Relaxed structures from a DFT study of these cases:
- dichlorobis(cyclopentadienyl)hafnium adsorbed on a full inhibitor layer of acetic acid (bound by AcOH + OH* → C2H3O2* + H2O; 3.4 per nm²) on amorphous SiO2 with 4.1 OH per nm²
- the reaction [C2H3O2]* + HfCp2Cl2 → Cl* + [C2H3O2]Hf(C5H5)2Cl (HfCp2Cl2 = dichlorobis(cyclopentadienyl)hafnium) at a full inhibitor layer of acetic acid (bound by AcOH + OH* → C2H3O2* + H2O; 3.4 per nm²) on amorphous SiO2 with 4.1 OH per nm²
- the reaction O-H* + HfCp2Cl2 → O-Hf(C5H5)2Cl* + HCl (HfCp2Cl2 = dichlorobis(cyclopentadienyl)hafnium) at a full inhibitor layer of acetic acid (bound by AcOH + OH* → C2H3O2* + H2O; 3.4 per nm²) on amorphous SiO2 with 4.1 OH per nm²
- the reaction O-H* + HfCp2Cl2 → O-Hf(C5H5)Cl2* + CpH (HfCp2Cl2 = dichlorobis(cyclopentadienyl)hafnium) at a full inhibitor layer of acetic acid (bound by AcOH + OH* → C2H3O2* + H2O; 3.4 per nm²) on amorphous SiO2 with 4.1 OH per nm²
- dichlorobis(cyclopentadienyl)hafnium adsorbed on a full inhibitor layer of acetic acid (bound by AcOH + OH* → C2H3O2* + H2O; 3.4 per nm²), less one molecule per cell, on amorphous SiO2 with 4.1 OH per nm²
- the reaction O-H* + HfCp2Cl2 → O-Hf(C5H5)2Cl* + HCl (HfCp2Cl2 = dichlorobis(cyclopentadienyl)hafnium) at a full inhibitor layer of acetic acid (bound by AcOH + OH* → C2H3O2* + H2O; 3.4 per nm²), less one molecule per cell, on amorphous SiO2 with 4.1 OH per nm²
- the reaction O-H* + HfCp2Cl2 → O-Hf(C5H5)Cl2* + CpH (HfCp2Cl2 = dichlorobis(cyclopentadienyl)hafnium) at a full inhibitor layer of acetic acid (bound by AcOH + OH* → C2H3O2* + H2O; 3.4 per nm²), less one molecule per cell, on amorphous SiO2 with 4.1 OH per nm²
- the reaction [C2H3O2]* + HfCp2Cl2 → Cl* + [C2H3O2]Hf(C5H5)2Cl (HfCp2Cl2 = dichlorobis(cyclopentadienyl)hafnium) at a full inhibitor layer of acetic acid (bound by AcOH + OH* → C2H3O2* + H2O; 3.4 per nm²), less one molecule per cell, on amorphous SiO2 with 4.1 OH per nm²

They can include metastable forms and reference structures, such as a clean host or a free molecule. Learned potentials proposed many of the starting structures, and made any amorphous part.

A slab (C10H22O65Si29), relaxed in r2SCAN+rVV10 with the first 34 atoms held:
126
Lattice="12.0481 0 0 -0.1842 12.0409 0 0 0 27.5" pbc="T T F"
H 6.495 8.504 6
H 1.397 2.37 6.221
H 5.891 4.253 6.189
H 11.44 11.547 6.235
O 0.269 11.591 6.618
O 0.771 2.226 6.933
O 8.161 3.645 7.092
H 10.633 4.226 7.212
Si 6.606 3.958 7.436
Si 6.571 8.685 7.449
Si 0.771 0.764 7.654
O 7.192 10.182 7.743
H 2.94 4.14 7.884
Si 9.444 3.98 8.027
O 5.941 2.668 8.148
O 7.549 7.546 8.092
O 5.076 8.57 8.086
O 2.237 0.405 8.21
O 6.488 5.182 8.481
O 9.145 0.083 8.704
O 11.695 0.874 8.784
O 9.067 5.368 8.81
O 3.884 10.753 8.875
O 9.703 2.679 8.951
Si 7.654 6.183 8.968
Si 7.948 10.878 9
Si 3.326 0.06 9.347
Si 10.2 1.178 9.301
Si 4.285 9.267 9.312
O 8.806 9.659 9.647
O 2.968 8.441 9.835
O 6.863 11.426 10.101
O 5.329 9.28 10.562
O 2.308 11.819 10.685
Si 3.014 4.298 9.328
O 3.018 5.893 9.459
O 4.471 1.163 9.658
Si 5.355 2.515 9.655
O 4.381 3.746 9.991
O 1.803 3.587 10.14
O 7.305 6.451 10.52
Si 2.849 7.02 10.574
O 6.55 2.621 10.753
O 10.343 1.114 10.909
Si 9.19 9.473 11.219
O 1.409 6.77 11.282
O 10.667 10.014 11.512
O 11.749 3.291 11.564
O 4.132 7.033 11.581
Si 1.323 3.318 11.666
O 9.002 7.958 11.735
Si 7.107 11.487 11.71
O 9.043 3.19 11.761
Si 10.462 2.39 11.915
Si 4.969 8.399 11.921
Si 7.604 2.456 11.963
Si 7.658 7.077 11.957
Si 1.998 0.291 12.135
O 7.929 0.876 12.08
O 8.172 10.36 12.092
O 1.973 1.925 12.213
O 0.303 11.828 12.31
O 6.406 7.957 12.52
O 1.756 4.576 12.623
O 5.868 11.281 12.734
Si 1.218 6.111 12.765
Si 11.391 10.652 12.808
O 3.993 9.248 12.884
O 7.963 5.92 13.04
O 2.76 11.603 13.228
O 10.715 1.885 13.427
O 7.04 2.862 13.427
O 11.753 6.071 13.378
O 0.182 9.412 13.414
O 1.937 7.255 13.681
O 10.311 11.324 13.853
Si 3.355 10.284 13.957
Si 1.138 8.507 14.359
Si 5.9 11.365 14.374
Si 10.201 0.771 14.458
Si 8.493 5.82 14.554
H 5.156 4.174 14.701
O 6.138 0.857 14.82
Si 7.284 1.989 14.785
O 9.023 4.312 14.817
O 9.714 6.87 14.805
O 8.691 1.179 14.868
Si 11.285 6.528 14.874
O 2.274 9.513 14.897
O 7.216 10.499 14.874
O 4.543 10.733 14.944
O 0.979 0.348 15.216
H 4.458 2.672 15.289
O 0.1 7.803 15.405
O 7.232 6.29 15.525
C 4.81 3.658 15.6
O 1.568 4.978 15.564
H 9.299 4.195 15.736
O 10.957 0.828 15.936
H 8.751 8.708 15.942
H 3.988 4.212 16.044
O 11.441 5.303 15.985
H 9.617 10.211 16.029
C 0.193 0.425 16.125
O 7.066 2.896 16.122
C 0.588 4.709 16.213
C 7.516 10.428 16.206
C 8.774 9.667 16.458
C 5.933 3.525 16.581
C 7.471 6.361 16.871
O 6.817 10.939 17.04
H 11.722 3.057 17.186
H 6.222 8.041 17.235
C 0.521 3.727 17.334
O 8.497 5.93 17.337
H 1.453 3.173 17.402
H 5.439 6.477 17.439
C 0.475 0.071 17.548
H 8.918 9.53 17.527
C 6.365 7.026 17.613
O 5.923 3.948 17.702
H 1.361 12.015 17.702
H 11.856 11.155 17.761
H 0.038 0.802 18.227
H 0.338 4.267 18.266
H 6.591 7.042 18.674

A slab (C20Cl2H32HfO65Si29), relaxed in r2SCAN+rVV10 with the first 34 atoms held:
149
Lattice="12.0481 0 0 -0.1842 12.0409 0 0 0 30" pbc="T T F"
H 6.495 8.504 6
H 1.397 2.37 6.221
H 5.891 4.253 6.189
H 11.44 11.547 6.236
O 0.269 11.591 6.618
O 0.771 2.226 6.933
O 8.161 3.645 7.092
H 10.633 4.226 7.212
Si 6.606 3.958 7.436
Si 6.571 8.685 7.449
Si 0.771 0.764 7.654
O 7.192 10.182 7.744
H 2.94 4.14 7.884
Si 9.444 3.98 8.027
O 5.941 2.668 8.148
O 7.549 7.546 8.092
O 5.076 8.57 8.086
O 2.237 0.405 8.21
O 6.488 5.182 8.481
O 9.145 0.083 8.704
O 11.695 0.874 8.784
O 9.067 5.368 8.81
O 3.884 10.753 8.875
O 9.703 2.679 8.951
Si 7.654 6.183 8.968
Si 7.948 10.878 9.001
Si 3.326 0.06 9.346
Si 10.2 1.178 9.301
Si 4.285 9.267 9.312
O 8.806 9.659 9.647
O 2.968 8.441 9.835
O 6.863 11.426 10.101
O 5.329 9.28 10.562
O 2.308 11.819 10.685
Si 3.019 4.305 9.32
O 3.062 5.901 9.428
O 4.473 1.16 9.655
Si 5.351 2.513 9.653
O 4.375 3.74 9.994
O 1.795 3.616 10.127
Si 2.848 7.013 10.549
O 7.357 6.385 10.563
O 6.539 2.624 10.756
O 10.326 1.103 10.912
O 1.388 6.75 11.199
Si 9.184 9.462 11.225
O 11.738 3.283 11.536
O 10.659 10.005 11.53
Si 1.309 3.339 11.649
O 4.112 7.03 11.581
O 9.042 3.203 11.693
Si 7.106 11.487 11.703
O 8.982 7.953 11.758
Si 10.448 2.398 11.892
Si 4.948 8.402 11.91
Si 7.609 2.477 11.95
Si 7.65 7.051 12.011
Si 1.97 0.308 12.119
O 7.888 0.888 12.113
O 8.18 10.374 12.09
O 1.962 1.944 12.192
O 0.268 11.861 12.286
O 6.382 7.958 12.489
O 1.704 4.607 12.604
Si 1.173 6.155 12.703
O 5.842 11.215 12.672
Si 11.353 10.697 12.818
O 3.972 9.251 12.875
O 2.719 11.61 13.216
O 7.898 6.035 13.271
O 11.692 6.181 13.265
O 10.643 1.951 13.433
O 7.137 2.96 13.424
O 0.138 9.487 13.483
O 1.909 7.33 13.568
O 10.251 11.392 13.826
Si 3.325 10.298 13.935
Si 1.119 8.528 14.344
Si 5.869 11.379 14.3
Si 10.151 0.821 14.466
H 4.913 4.169 14.499
O 6.087 0.894 14.606
Si 7.225 2.014 14.751
Si 8.254 6.378 14.836
Si 11.256 6.554 14.8
O 9.73 7.037 14.777
O 8.655 1.253 14.934
O 2.276 9.509 14.893
O 7.213 10.592 14.853
O 4.522 10.765 14.905
H 4.577 7.859 15.125
O 0.918 0.296 15.171
O 7.084 7.571 15.185
O 1.589 5.177 15.348
O 0.136 7.758 15.386
C 4.896 4.323 15.583
H 9.309 9.504 15.617
O 11.429 5.163 15.704
H 5.588 5.135 15.799
O 10.937 0.874 15.928
H 3.884 4.562 15.894
C 0.638 4.715 15.936
O 6.76 2.877 16.032
C 0.173 0.455 16.102
O 8.14 5.372 16.055
C 4.94 7.993 16.141
C 7.518 10.572 16.184
C 5.388 3.086 16.255
C 6.351 7.574 16.265
H 4.862 9.051 16.407
C 8.861 9.989 16.479
H 9.509 10.803 16.814
O 4.75 2.318 16.902
H 11.923 2.987 16.923
H 1.673 3.133 16.897
H 4.341 7.427 16.853
C 0.725 3.661 16.981
O 6.753 10.997 17.011
H 9.747 3.812 17.132
H 8.781 9.293 17.315
O 6.804 7.248 17.373
C 0.507 0.198 17.534
H 1.582 0.267 17.68
H 9.21 1.349 17.777
H 0.006 11.219 17.773
Cl 10.255 6.887 17.918
H 7.689 2.157 18.023
H 0.675 4.151 17.957
C 9.469 3.442 18.114
Hf 8.142 5.769 18.135
H 12.018 0.873 18.199
C 8.731 2.157 18.35
Cl 6.315 4.386 18.807
C 10.021 3.838 19.303
H 10.699 4.668 19.442
H 7.934 9.219 19.738
C 8.869 1.942 19.814
H 6.461 6.993 19.933
C 7.531 7.054 20.082
C 8.262 8.276 20.156
H 8.403 1.122 20.342
C 9.613 2.928 20.357
C 8.326 6.051 20.722
C 9.463 8.038 20.823
H 7.977 5.074 21.023
H 10.258 8.754 20.975
C 9.512 6.676 21.157
H 9.868 3.047 21.4
H 10.341 6.18 21.646

A slab (C15Cl2H26HfO65Si29), relaxed in r2SCAN+rVV10 with the first 34 atoms held:
138
Lattice="12.0481 0 0 -0.1842 12.0409 0 0 0 30" pbc="T T F"
H 6.495 8.504 6
H 1.397 2.37 6.221
H 5.891 4.253 6.189
H 11.44 11.547 6.235
O 0.269 11.591 6.618
O 0.771 2.226 6.933
O 8.161 3.645 7.092
H 10.633 4.226 7.212
Si 6.606 3.958 7.436
Si 6.571 8.685 7.449
Si 0.771 0.764 7.654
O 7.192 10.182 7.744
H 2.94 4.14 7.884
Si 9.444 3.98 8.027
O 5.941 2.668 8.148
O 7.549 7.546 8.092
O 5.076 8.57 8.086
O 2.237 0.405 8.21
O 6.488 5.182 8.481
O 9.145 0.083 8.704
O 11.695 0.874 8.784
O 9.067 5.368 8.81
O 3.884 10.753 8.875
O 9.703 2.679 8.951
Si 7.654 6.183 8.968
Si 7.948 10.878 9.001
Si 3.326 0.06 9.346
Si 10.2 1.178 9.301
Si 4.285 9.267 9.312
O 8.806 9.659 9.647
O 2.968 8.441 9.835
O 6.863 11.426 10.101
O 5.329 9.28 10.562
O 2.308 11.819 10.685
Si 3.01 4.304 9.323
O 3.036 5.899 9.438
O 4.473 1.161 9.658
Si 5.35 2.517 9.654
O 4.372 3.744 9.992
O 1.793 3.607 10.135
O 7.349 6.397 10.554
Si 2.847 7.016 10.561
O 6.534 2.635 10.767
O 10.323 1.099 10.911
O 1.401 6.761 11.241
Si 9.194 9.462 11.22
O 10.675 9.997 11.503
O 11.741 3.27 11.554
O 4.126 7.026 11.575
O 9.044 3.193 11.723
Si 1.312 3.33 11.661
O 8.991 7.954 11.746
Si 7.109 11.479 11.703
Si 10.453 2.38 11.908
Si 4.957 8.397 11.909
Si 7.608 2.471 11.955
Si 7.658 7.057 12.003
Si 1.983 0.304 12.125
O 7.884 0.883 12.105
O 8.196 10.378 12.088
O 1.975 1.938 12.2
O 0.285 11.848 12.291
O 6.394 7.969 12.49
O 1.716 4.593 12.617
Si 1.187 6.139 12.737
O 5.852 11.22 12.689
Si 11.388 10.658 12.795
O 3.971 9.241 12.872
O 7.912 6.023 13.231
O 2.737 11.607 13.219
O 11.71 6.169 13.299
O 10.657 1.904 13.436
O 7.124 2.907 13.448
O 0.195 9.44 13.416
O 1.941 7.283 13.629
O 10.306 11.331 13.832
Si 3.328 10.284 13.935
Si 1.135 8.506 14.349
Si 5.882 11.329 14.32
Si 10.199 0.76 14.468
H 4.835 3.623 14.562
O 6.102 0.84 14.7
Si 7.28 1.924 14.733
Si 8.272 6.32 14.809
Si 11.245 6.569 14.823
O 9.72 7.048 14.764
O 7.218 10.523 14.848
O 8.676 1.135 14.892
O 2.274 9.51 14.898
O 4.522 10.738 14.914
O 1.015 0.476 15.196
O 7.094 7.469 15.234
H 4.594 7.781 15.191
O 0.123 7.788 15.394
O 1.581 5.098 15.451
C 4.648 3.43 15.622
H 9.343 9.532 15.635
H 4.285 2.403 15.689
O 11.417 5.231 15.779
O 10.969 0.808 15.927
O 8.186 5.186 15.887
H 3.901 4.129 15.987
C 0.227 0.497 16.109
O 6.948 2.806 16.07
C 0.597 4.748 16.064
C 4.972 7.921 16.201
C 7.496 10.492 16.187
C 6.359 7.406 16.323
C 5.925 3.572 16.374
H 4.969 8.991 16.422
C 8.845 9.945 16.506
H 4.338 7.422 16.93
H 9.438 10.763 16.924
H 11.852 3.046 17.04
O 6.695 10.891 16.995
C 0.589 3.784 17.195
H 1.568 3.327 17.306
O 6.06 4.382 17.286
H 8.758 9.185 17.283
O 6.774 6.959 17.392
C 0.535 0.172 17.533
H 1.608 0.194 17.698
H -0.018 11.204 17.737
Cl 9.37 3.185 17.845
Hf 8.063 5.219 18.013
Cl 9.903 6.826 17.974
H 0.307 4.32 18.105
H 0.009 0.849 18.206
H 5.4 5.74 19.506
H 6.396 3.267 19.839
C 6.392 5.497 19.851
C 6.918 4.194 20.016
C 7.417 6.422 20.138
H 7.347 7.495 20.053
C 8.261 4.322 20.437
C 8.57 5.69 20.505
H 8.944 3.508 20.612
H 9.532 6.111 20.746

A slab (C10H22O65Si29), relaxed in r2SCAN+rVV10 with the first 34 atoms held:
126
Lattice="12.0481 0 0 -0.1842 12.0409 0 0 0 27.5" pbc="T T F"
H 6.495 8.504 6
H 1.397 2.37 6.221
H 5.891 4.253 6.189
H 11.44 11.547 6.235
O 0.269 11.591 6.618
O 0.771 2.226 6.933
O 8.161 3.645 7.092
H 10.633 4.226 7.212
Si 6.606 3.958 7.436
Si 6.571 8.685 7.449
Si 0.771 0.764 7.654
O 7.192 10.182 7.743
H 2.94 4.14 7.884
Si 9.444 3.98 8.027
O 5.941 2.668 8.148
O 7.549 7.546 8.092
O 5.076 8.57 8.086
O 2.237 0.405 8.21
O 6.488 5.182 8.481
O 9.145 0.083 8.704
O 11.695 0.874 8.784
O 9.067 5.368 8.81
O 3.884 10.753 8.875
O 9.703 2.679 8.951
Si 7.654 6.183 8.968
Si 7.948 10.878 9
Si 3.326 0.06 9.347
Si 10.2 1.178 9.301
Si 4.285 9.267 9.312
O 8.806 9.659 9.647
O 2.968 8.441 9.835
O 6.863 11.426 10.101
O 5.329 9.28 10.562
O 2.308 11.819 10.685
Si 3.003 4.297 9.329
O 2.998 5.891 9.476
O 4.473 1.164 9.66
Si 5.352 2.52 9.656
O 4.374 3.749 9.988
O 1.796 3.573 10.135
O 7.31 6.458 10.517
Si 2.843 7.026 10.585
O 6.543 2.651 10.76
O 10.334 1.103 10.909
Si 9.203 9.482 11.214
O 1.406 6.787 11.304
O 10.69 10.001 11.484
O 11.746 3.278 11.57
O 4.132 7.039 11.587
Si 1.319 3.307 11.665
O 9.013 7.97 11.733
Si 7.105 11.487 11.712
O 9.049 3.18 11.765
Si 10.463 2.372 11.922
Si 4.976 8.403 11.928
Si 7.599 2.472 11.966
Si 7.677 7.083 11.951
Si 2.001 0.285 12.137
O 7.897 0.889 12.077
O 8.196 10.382 12.09
O 1.974 1.919 12.215
O 0.307 11.82 12.303
O 6.414 7.948 12.519
O 1.75 4.572 12.611
O 5.875 11.26 12.742
Si 1.21 6.103 12.776
Si 11.419 10.62 12.785
O 4.009 9.242 12.908
O 8 5.922 13.016
O 2.755 11.586 13.225
O 10.736 1.835 13.421
O 7.054 2.886 13.443
O 11.745 6.068 13.391
O 0.224 9.378 13.367
O 1.946 7.224 13.71
H 5.453 5.246 13.814
O 10.335 11.259 13.841
Si 3.355 10.279 13.974
Si 10.221 0.705 14.435
Si 1.145 8.491 14.361
Si 5.882 11.385 14.381
Si 8.532 5.715 14.525
H 4.126 6.176 14.581
Si 7.323 1.951 14.75
O 9.176 4.246 14.654
O 6.115 0.893 14.784
O 8.693 1.088 14.79
C 5.058 5.643 14.75
Si 11.279 6.514 14.894
O 9.697 6.811 14.876
O 2.274 9.5 14.906
O 7.164 10.51 14.931
O 4.522 10.775 14.961
O 0.966 0.277 15.236
H 4.874 4.786 15.402
C 6.058 6.541 15.399
O 0.081 7.814 15.398
O 1.586 4.919 15.512
H 9.382 3.918 15.557
O 7.3 5.957 15.565
H 9.379 9.512 15.697
O 5.853 7.643 15.817
O 10.938 0.761 15.93
O 11.486 5.31 16.018
C 0.169 0.366 16.136
O 7.153 2.811 16.138
C 0.615 4.665 16.183
C 7.597 10.559 16.221
H 8.141 8.55 16.484
C 8.634 9.526 16.493
O 7.163 11.357 17.014
O 9.142 3.176 17.108
C 7.968 2.891 17.208
H 11.687 3.056 17.171
H 1.44 3.027 17.251
C 0.549 3.648 17.273
H 9.091 9.703 17.463
C 0.441 0.034 17.566
H 1.328 12.005 17.734
H 11.847 11.106 17.779
H 12.026 0.762 18.231
H 0.481 4.167 18.232
H 6.974 1.55 18.476
C 7.264 2.604 18.487
H 6.348 3.193 18.542
H 7.912 2.811 19.333

A slab (C20Cl2H32HfO65Si29), relaxed in r2SCAN+rVV10 with the first 34 atoms held:
149
Lattice="12.0481 0 0 -0.1842 12.0409 0 0 0 30" pbc="T T F"
H 6.495 8.504 6
H 1.397 2.37 6.221
H 5.891 4.253 6.189
H 11.44 11.547 6.236
O 0.269 11.591 6.618
O 0.771 2.226 6.933
O 8.161 3.645 7.092
H 10.633 4.226 7.212
Si 6.606 3.958 7.436
Si 6.571 8.685 7.449
Si 0.771 0.764 7.654
O 7.192 10.182 7.744
H 2.94 4.14 7.884
Si 9.444 3.98 8.027
O 5.941 2.668 8.148
O 7.549 7.546 8.092
O 5.076 8.57 8.086
O 2.237 0.405 8.21
O 6.488 5.182 8.481
O 9.145 0.083 8.704
O 11.695 0.874 8.784
O 9.067 5.368 8.81
O 3.884 10.753 8.875
O 9.703 2.679 8.951
Si 7.654 6.183 8.968
Si 7.948 10.878 9.001
Si 3.326 0.06 9.346
Si 10.2 1.178 9.301
Si 4.285 9.267 9.312
O 8.806 9.659 9.647
O 2.968 8.441 9.835
O 6.863 11.426 10.101
O 5.329 9.28 10.562
O 2.308 11.819 10.685
Si 3.003 4.294 9.33
O 2.997 5.89 9.467
O 4.473 1.163 9.659
Si 5.355 2.519 9.658
O 4.374 3.747 9.989
O 1.793 3.576 10.139
O 7.299 6.457 10.516
Si 2.843 7.022 10.58
O 6.542 2.638 10.77
O 10.338 1.108 10.91
Si 9.206 9.475 11.213
O 1.41 6.776 11.304
O 10.695 9.987 11.49
O 11.745 3.277 11.587
O 4.135 7.029 11.578
Si 1.319 3.307 11.669
O 9.003 7.963 11.725
Si 7.113 11.482 11.709
O 9.045 3.178 11.786
Si 10.461 2.37 11.933
Si 7.657 7.09 11.949
Si 4.967 8.399 11.918
Si 7.596 2.461 11.981
Si 2.003 0.284 12.137
O 7.91 0.878 12.085
O 8.201 10.377 12.088
O 1.971 1.916 12.216
O 0.315 11.803 12.311
O 6.405 7.968 12.518
O 1.765 4.565 12.619
O 5.882 11.25 12.738
Si 1.226 6.097 12.78
Si 11.42 10.606 12.794
O 3.981 9.243 12.873
O 7.97 5.941 13.031
O 2.776 11.606 13.225
O 10.722 1.837 13.438
O 11.771 6.053 13.412
O 0.223 9.362 13.378
O 7.047 2.85 13.462
O 1.968 7.216 13.706
O 10.328 11.258 13.836
Si 3.357 10.282 13.949
H 4.199 5.562 14.236
Si 1.17 8.482 14.36
Si 5.907 11.344 14.376
Si 10.223 0.697 14.452
Si 8.518 5.872 14.543
O 6.148 0.836 14.822
Si 7.317 1.939 14.784
O 9.007 4.367 14.799
O 9.737 6.929 14.771
O 8.707 1.101 14.855
Si 11.295 6.539 14.898
O 2.283 9.512 14.895
O 7.215 10.473 14.893
O 4.548 10.716 14.939
H 3.556 4.062 14.957
H 5.284 4.403 15.052
C 4.293 4.856 15.058
O 0.979 0.243 15.211
O 0.129 7.807 15.42
O 1.405 4.846 15.605
H 9.189 4.076 15.723
H 9.081 9.032 15.69
Cl 7.079 6.529 15.832
O 10.961 0.719 15.938
C 0.201 0.326 16.127
O 7.055 2.813 16.14
O 11.332 5.355 16.052
C 0.404 4.619 16.243
C 7.517 10.412 16.219
C 4.089 5.534 16.363
O 3.835 6.803 16.424
C 8.81 9.716 16.488
H 9.584 10.484 16.567
H 11.508 2.846 16.857
H 4.11 9.478 16.868
O 6.806 10.912 17.055
O 8.924 3.354 17.246
C 0.211 3.537 17.241
C 7.76 3.016 17.273
H 1.157 3.037 17.428
H 8.752 9.201 17.445
O 4.182 4.927 17.464
H 1.591 8.839 17.557
C 0.313 12.037 17.551
H 1.385 11.945 17.699
H -0.159 11.079 17.787
C 3.761 9.259 17.863
H 0.064 0.738 18.22
H 11.857 3.954 18.163
C 2.43 8.938 18.231
H 6.318 5.775 18.265
H 5.979 3.286 18.38
C 6.947 2.796 18.496
H 6.753 1.722 18.582
Hf 3.743 6.88 18.552
C 4.561 9.197 19.023
H 5.617 9.405 19.068
Cl 1.759 5.708 19.19
C 6.039 6.236 19.202
H 7.468 3.16 19.376
H 7.602 7.791 19.45
C 2.408 8.702 19.626
C 6.817 7.194 19.894
H 4.534 4.775 20.033
C 3.725 8.843 20.115
C 5.105 5.689 20.155
H 1.548 8.404 20.203
H 4.043 8.712 21.136
C 6.384 7.261 21.219
C 5.325 6.353 21.38
H 6.755 7.94 21.974
H 4.756 6.191 22.285

A slab (C8ClH19O63Si29), relaxed in r2SCAN+rVV10 with the first 34 atoms held:
120
Lattice="12.0481 0 0 -0.1842 12.0409 0 0 0 30" pbc="T T F"
H 6.495 8.504 6
H 1.397 2.37 6.221
H 5.891 4.253 6.189
H 11.44 11.547 6.235
O 0.269 11.591 6.618
O 0.771 2.226 6.933
O 8.161 3.645 7.092
H 10.633 4.226 7.212
Si 6.606 3.958 7.436
Si 6.571 8.685 7.449
Si 0.771 0.764 7.654
O 7.192 10.182 7.744
H 2.94 4.14 7.884
Si 9.444 3.98 8.027
O 5.941 2.668 8.148
O 7.549 7.546 8.092
O 5.076 8.57 8.086
O 2.237 0.405 8.21
O 6.488 5.182 8.481
O 9.145 0.083 8.704
O 11.695 0.874 8.784
O 9.067 5.368 8.81
O 3.884 10.753 8.875
O 9.703 2.679 8.951
Si 7.654 6.183 8.968
Si 7.948 10.878 9.001
Si 3.326 0.06 9.346
Si 10.2 1.178 9.301
Si 4.285 9.267 9.312
O 8.806 9.659 9.647
O 2.968 8.441 9.835
O 6.863 11.426 10.101
O 5.329 9.28 10.562
O 2.308 11.819 10.685
Si 3.001 4.298 9.328
O 2.991 5.892 9.474
O 4.472 1.164 9.661
Si 5.351 2.522 9.656
O 4.372 3.75 9.986
O 1.793 3.575 10.134
O 7.31 6.459 10.518
Si 2.842 7.025 10.585
O 6.539 2.65 10.764
O 10.333 1.104 10.909
Si 9.205 9.479 11.213
O 1.409 6.789 11.311
O 10.694 9.996 11.48
O 11.742 3.28 11.567
O 4.135 7.037 11.581
Si 1.316 3.311 11.663
O 9.009 7.97 11.735
Si 7.11 11.487 11.71
O 9.045 3.181 11.766
Si 10.46 2.375 11.92
Si 4.973 8.399 11.924
Si 7.595 2.473 11.97
Si 7.669 7.085 11.955
Si 2.004 0.29 12.135
O 7.896 0.888 12.077
O 8.205 10.386 12.09
O 1.97 1.921 12.211
O 0.312 11.817 12.303
O 6.413 7.958 12.52
O 1.747 4.571 12.612
O 5.884 11.249 12.746
Si 1.219 6.104 12.784
Si 11.425 10.615 12.779
O 4.001 9.245 12.896
O 8.002 5.926 13.022
O 2.765 11.598 13.226
O 10.732 1.839 13.42
O 11.751 6.073 13.401
O 0.228 9.374 13.363
O 7.06 2.873 13.455
O 1.953 7.225 13.717
O 10.344 11.257 13.838
Si 3.354 10.283 13.962
Si 10.228 0.703 14.431
Si 1.153 8.492 14.359
Si 5.89 11.372 14.381
Si 8.541 5.744 14.525
O 9.157 4.265 14.67
O 6.123 0.874 14.794
O 8.698 1.069 14.793
Si 7.328 1.938 14.756
Si 11.286 6.527 14.899
O 9.705 6.841 14.864
O 2.275 9.51 14.903
O 7.172 10.493 14.943
O 4.533 10.747 14.956
O 0.978 0.297 15.228
O 0.089 7.824 15.404
O 1.549 4.904 15.512
H 9.36 3.943 15.576
H 9.512 9.745 15.709
Cl 7.016 6.112 15.831
O 10.947 0.76 15.926
O 11.461 5.331 16.035
C 0.184 0.381 16.129
O 7.172 2.777 16.155
C 0.587 4.672 16.2
C 7.621 10.579 16.224
H 8.379 8.612 16.404
C 8.748 9.637 16.48
O 7.137 11.336 17.028
O 9.155 3.188 17.114
C 7.99 2.864 17.218
H 11.67 3.06 17.19
H 1.421 3.067 17.308
C 0.518 3.671 17.303
H 9.158 9.812 17.47
C 0.463 0.054 17.56
H 1.536 0.019 17.729
H -0.145 11.109 17.768
H 12.024 0.764 18.226
H 0.417 4.2 18.254
H 7.021 1.482 18.462
C 7.306 2.537 18.497
H 6.387 3.118 18.576
H 7.962 2.727 19.341

A molecule (C12ClH13HfO2), relaxed in r2SCAN+rVV10:
29
C12ClH13HfO2
C 0.034 -2.292 -3.503
C -0.104 -1.603 -2.192
O 0.144 -2.161 -1.099
O -0.517 -0.377 -2.156
H -0.964 -2.449 -3.916
H 0.534 -3.248 -3.383
H 0.574 -1.652 -4.2
Hf -0.631 -0.288 -0.028
C 1.142 -0.373 2.679
C 1.021 -1.117 1.482
C 1.809 -0.438 0.482
C 2.403 0.676 1.115
C 1.999 0.712 2.452
H 0.639 -0.608 3.607
H 0.665 -2.138 1.414
H 2.139 -0.872 -0.453
H 3.051 1.393 0.63
H 2.253 1.478 3.171
C -2.344 1.47 -0.349
C -2.248 1.291 1.05
C -0.962 1.704 1.457
C -0.264 2.16 0.308
C -1.121 2.018 -0.804
H -3.187 1.196 -0.966
H -3.007 0.863 1.683
H -0.573 1.686 2.461
H 0.739 2.548 0.296
H -0.873 2.236 -1.83
Cl -2.351 -1.813 0.592
